Relaxed point defects in BaSrCu4O4 (I-4m2)

Each is one defect in a periodic cell, named by the atoms that it adds and removes. Nearby atoms may have rearranged, and its site needn't be the most stable one. Unless it was free, the lattice is the bulk crystal's, which may come from another functional.

N in place of one O atom (Ba5Cu20NO19Sr5, charge -1), loosely relaxed in r2SCAN:
50
Lattice="0 0 9.8937 -8.4206 -2.8069 4.9469 2.8069 -8.4206 4.9469" pbc="T T T"
Sr -0.006 -2.684 2.483
Cu 1.402 -5.642 3.809
O -0.014 -2.886 4.924
O -5.618 -2.787 4.909
O -2.803 -5.63 4.977
Ba -2.799 -2.79 4.957
Cu 0.004 -1.402 6.026
Cu -0.015 -7.034 6.103
Cu -0.014 -4.278 6.112
Cu -5.593 -4.171 6.123
O -0.037 -5.653 7.308
O -5.508 -5.575 7.301
Sr -2.808 -5.614 7.427
N -8.418 -2.81 7.528
O -2.796 -8.365 7.559
O -2.808 -2.805 7.573
Cu 1.451 -8.425 8.743
Cu -7.057 -2.814 8.734
Cu -4.183 -8.395 8.752
Cu -1.413 -8.403 8.759
Cu -4.204 -2.812 8.76
Cu -1.426 -2.826 8.768
Ba -0.002 -0.007 9.841
O -5.6 -8.402 9.925
O -0.003 -8.427 9.931
Ba -5.643 -5.617 9.921
O -2.827 -5.613 9.869
Ba 0.006 -5.608 9.923
O -5.613 -2.822 9.934
O 0.001 -2.85 9.926
Cu -2.792 -9.798 11.034
Cu -2.805 -7.033 11.036
Cu -2.815 -4.195 11.039
Cu -2.814 -1.42 11.04
O -8.379 -2.804 12.146
O -2.728 -8.413 12.227
O -2.824 -2.812 12.23
Sr -5.636 -8.559 12.381
Sr 0.006 -8.445 12.358
Sr -5.63 -2.79 12.361
O 0.013 -5.773 12.529
O -5.61 -5.42 12.528
Cu -1.371 -5.656 13.717
Cu -7 -5.589 13.704
Cu -4.222 -5.576 13.703
Ba -2.841 -8.441 14.824
O -0.027 -8.433 14.803
O -5.644 -8.342 14.813
Cu -5.617 -9.818 15.923
Cu -5.6 -6.936 15.987

N in place of one O atom (Ba5Cu20NO19Sr5, charge +1, atomic moments summing to 1.8 μB), loosely relaxed in r2SCAN:
50
Lattice="0 0 9.8937 -8.4206 -2.8069 4.9469 2.8069 -8.4206 4.9469" pbc="T T T"
Sr -0.025 -2.871 2.463
Cu 1.385 -5.624 3.823
O -5.652 -2.808 4.929
O -0.023 -2.829 4.891
O -2.803 -5.618 4.982
Ba -2.855 -2.829 4.96
Cu -0.014 -4.248 6.046
Cu 0.001 -1.353 5.966
Cu 0.008 -6.975 6.065
Cu -5.621 -4.24 6.078
O -5.563 -5.62 7.273
O 0.018 -5.604 7.271
Sr -2.812 -5.616 7.428
O -2.809 -8.424 7.559
O -2.79 -2.778 7.574
Cu -4.192 -8.425 8.747
Cu -1.458 -8.428 8.784
Cu 1.453 -8.434 8.832
Cu -7.043 -2.811 8.818
Cu -4.142 -2.793 8.801
Cu -1.416 -2.796 8.769
O -5.606 -8.427 9.916
O -0.025 -8.431 9.929
Ba -5.593 -5.629 9.89
O -2.824 -5.612 9.87
Ba -0.034 -5.602 9.886
O -5.582 -2.812 9.938
O 0.006 -2.814 9.924
Cu -2.819 -9.799 11.027
Cu -2.806 -7.043 11.021
Cu -2.808 -4.181 11.02
Cu -2.789 -1.42 11.03
O -8.381 -2.814 12.147
O -2.772 -8.42 12.222
O -2.777 -2.806 12.225
Sr -5.624 -8.356 12.355
Sr -0.037 -8.414 12.381
Sr -5.592 -2.809 12.381
O -5.61 -5.581 12.523
O 0.007 -5.635 12.522
N -5.607 -11.192 12.633
Cu -6.988 -5.608 13.72
Cu -4.242 -5.607 13.738
Cu -1.363 -5.623 13.739
O -5.635 -8.4 14.793
Ba -2.79 -8.403 14.843
O 0.001 -8.414 14.821
Ba 2.801 -8.42 14.802
Cu -5.615 -9.867 15.883
Cu -5.609 -6.978 15.947

N in place of one O atom (Ba5Cu20NO19Sr5, atomic moments summing to 0.9 μB), loosely relaxed in r2SCAN:
50
Lattice="0 0 9.8937 -8.4206 -2.8069 4.9469 2.8069 -8.4206 4.9469" pbc="T T T"
Sr -0.017 -2.854 2.513
Cu 1.404 -5.636 3.802
O -5.637 -2.802 4.917
O -0.017 -2.824 4.942
O -2.803 -5.634 4.98
Ba -2.816 -2.821 4.967
Cu -0.001 -7.001 6.074
Cu -5.62 -4.217 6.092
Cu 0.003 -4.244 6.099
Cu 0.014 -1.394 6.099
O -5.568 -5.6 7.288
O 0.019 -5.631 7.285
Sr -2.81 -5.623 7.431
O -2.793 -8.383 7.561
O -2.779 -2.802 7.582
Cu -4.184 -8.414 8.746
Cu 1.446 -8.436 8.74
Cu -6.998 -2.82 8.724
Cu -1.422 -8.418 8.766
Cu -4.15 -2.807 8.79
Cu -1.402 -2.818 8.781
O -5.6 -8.428 9.915
O 0.014 -8.449 9.91
Ba -5.624 -5.633 9.905
O -2.831 -5.609 9.876
Ba -0.009 -5.62 9.898
O -5.593 -2.83 9.923
Ba -0.016 -0.013 9.857
O 0.012 -2.837 9.956
Cu -2.797 -9.796 11.022
Cu -2.8 -7.037 11.03
Cu -2.805 -4.189 11.044
Cu -2.788 -1.419 11.041
O -2.734 -8.418 12.223
O -8.349 -2.782 12.195
O -2.747 -2.805 12.236
Sr -5.627 -8.401 12.362
Sr -0.011 -8.422 12.364
Sr -5.618 -2.809 12.37
O 0.009 -5.663 12.518
O -5.614 -5.517 12.528
N -5.588 -11.043 12.574
Cu -6.996 -5.605 13.723
Cu -4.222 -5.595 13.708
Cu -1.37 -5.639 13.721
O -5.636 -8.385 14.808
Ba -2.819 -8.423 14.839
O -0.021 -8.428 14.808
Cu -5.597 -9.81 15.965
Cu -5.611 -6.979 15.987
